Relaxed surfaces of NbSnNi2 (Fm-3m)

Miller indices refer to the conventional cell with roughly a = 6.2 Å. A slab's termination, or an adsorbate's site, needn't be the most stable one. Unless it was free, the lattice is the bulk crystal's, which may come from another functional.

A (110) slab (7 Nb, 14 Ni and 7 Sn atoms), relaxed in r2SCAN:
28
Lattice="4.348 0 0 0 6.1489 0 0 0 27.8239" pbc="T T F"
Sn 0 3.074 7.061
Nb 0 0 7.457
Ni 2.174 1.383 7.598
Ni 2.174 4.766 7.598
Ni 0 1.622 9.36
Ni 0 4.527 9.36
Nb 2.174 3.074 9.518
Sn 2.174 0 9.719
Nb 0 0 11.737
Sn 0 3.074 11.651
Ni 2.174 1.604 11.834
Ni 2.174 4.545 11.834
Sn 2.174 0 13.912
Ni 0 1.602 13.912
Nb 2.174 3.074 13.912
Ni 0 4.547 13.912
Ni 2.174 1.604 15.99
Ni 2.174 4.545 15.99
Nb 0 0 16.087
Sn 0 3.074 16.173
Sn 2.174 0 18.105
Nb 2.174 3.074 18.306
Ni 0 1.622 18.464
Ni 0 4.527 18.464
Ni 2.174 1.383 20.226
Ni 2.174 4.766 20.226
Nb 0 0 20.367
Sn 0 3.074 20.763

A (111) slab (8 Nb, 16 Ni and 8 Sn atoms), relaxed in r2SCAN:
32
Lattice="4.348 0 0 0 7.5309 0 0 0 28.9804" pbc="T T F"
Sn 0 2.455 7.603
Ni 2.174 1.155 8.307
Ni 0 4.963 8.502
Nb 2.174 3.717 9.113
Nb 0 7.476 9.121
Ni 2.174 6.221 9.289
Ni 0 2.528 10.349
Sn 2.174 1.127 10.846
Sn 0 5.075 10.98
Ni 2.174 3.629 11.695
Ni 0 0.08 11.876
Nb 2.174 6.202 12.647
Nb 0 2.529 12.772
Ni 2.174 1.147 13.454
Ni 0 5.06 13.815
Sn 0 0.05 14.518
Sn 2.174 3.715 14.462
Ni 2.174 6.236 15.165
Ni 0 2.619 15.527
Nb 2.174 1.236 16.208
Nb 0 5.095 16.334
Ni 2.174 3.685 17.105
Ni 0 0.137 17.285
Sn 2.174 6.222 18.001
Sn 0 2.638 18.135
Ni 2.174 1.237 18.631
Ni 0 5.075 19.692
Nb 0 0.049 19.867
Nb 2.174 3.82 19.86
Ni 2.174 6.334 20.479
Ni 0 2.611 20.673
Sn 2.174 1.311 21.378

A (331) slab (16 Nb, 32 Ni and 16 Sn atoms), relaxed in r2SCAN:
64
Lattice="8.6959 0 0 2.174 9.4762 0 0 0 26.0653" pbc="T T F"
Sn 4.293 2.83 7.558
Ni 2.154 1.368 8.055
Ni 6.441 1.366 8.062
Nb 8.649 0.053 8.231
Nb 6.476 9.474 8.263
Sn 2.088 6.449 8.481
Sn 6.507 6.518 8.622
Ni 4.278 8.144 8.615
Ni 8.673 8.172 8.579
Ni 4.312 5.038 9.035
Ni 8.651 2.317 9.181
Ni 8.639 4.964 9.321
Nb 2.133 3.565 9.424
Nb 6.467 3.559 9.419
Ni 4.31 1.82 10.1
Sn 6.582 0.538 10.392
Sn 2.023 0.564 10.382
Ni 2.156 8.294 10.412
Ni 6.423 8.569 10.586
Nb 4.329 6.98 10.853
Nb 8.632 7.004 10.868
Ni 2.052 5.64 11.148
Ni 6.555 5.453 11.247
Sn 4.264 4.08 11.517
Sn 8.697 3.858 11.589
Ni 6.349 2.663 11.884
Ni 2.254 2.503 12.076
Nb 4.367 0.944 12.438
Nb 8.651 1.005 12.375
Ni 4.43 8.918 12.74
Ni 8.631 8.97 12.867
Sn 2.174 7.556 13.005
Sn 6.522 7.406 13.06
Ni 8.761 5.993 13.198
Ni 4.266 6.045 13.325
Nb 2.155 4.542 13.627
Nb 6.567 4.481 13.69
Ni 4.268 2.983 13.99
Ni 8.869 2.823 14.181
Sn 2.258 1.406 14.549
Sn 6.521 1.628 14.477
Ni 8.663 0.033 14.819
Ni 6.644 9.323 14.917
Nb 4.367 7.982 15.213
Nb 8.76 7.959 15.197
Ni 2.273 6.393 15.479
Sn 4.499 4.922 15.684
Sn 8.635 4.948 15.674
Ni 6.54 6.668 15.653
Ni 2.211 3.666 15.966
Nb 4.389 1.921 16.642
Nb 8.751 1.927 16.646
Ni 6.579 0.522 16.745
Ni 6.567 3.169 16.884
Ni 2.21 0.448 17.031
Sn 2.189 8.444 17.443
Ni 4.418 6.818 17.45
Ni 8.718 6.79 17.487
Sn 6.608 8.514 17.584
Nb 6.569 5.434 17.835
Nb 2.22 5.489 17.802
Ni 4.368 4.119 18.01
Ni 8.777 4.12 18.003
Sn 2.229 2.656 18.508

A (221) slab (10 Nb, 20 Ni and 10 Sn atoms), relaxed in r2SCAN with the first 14 atoms held:
40
Lattice="4.348 0 0 0 13.0439 0 0 0 25.0282" pbc="T T F"
Sn 0 4.348 10.977
Nb 2.174 10.87 10.977
Ni 2.174 2.899 11.489
Ni 0 9.421 11.489
Nb 0 1.449 12.002
Sn 2.174 7.971 12.002
Ni 2.174 0 12.514
Ni 0 6.522 12.514
Nb 2.174 5.073 13.027
Sn 0 11.595 13.027
Ni 0 3.623 13.539
Ni 2.174 10.145 13.539
Sn 2.174 2.174 14.051
Nb 0 8.696 14.051
Ni 2.174 1.324 7.725
Sn 2.174 6.419 8.037
Nb 0 0.033 8.098
Ni 0 5.029 8.529
Ni 2.174 11.721 8.589
Sn 0 10.094 8.745
Ni 0 2.387 8.802
Nb 2.174 3.62 8.939
Ni 2.174 8.647 9.472
Nb 0 7.268 9.857
Sn 2.174 0.775 10.073
Ni 0 12.208 10.443
Ni 2.174 5.78 10.693
Ni 0 0.742 14.335
Ni 2.174 7.358 14.586
Sn 0 5.747 14.955
Nb 2.174 12.298 15.172
Ni 0 10.919 15.556
Nb 0 2.902 16.09
Ni 2.174 4.135 16.227
Sn 2.174 9.472 16.283
Ni 0 7.845 16.44
Ni 2.174 1.493 16.499
Nb 2.174 6.489 16.93
Sn 0 0.103 16.991
Ni 0 5.198 17.303
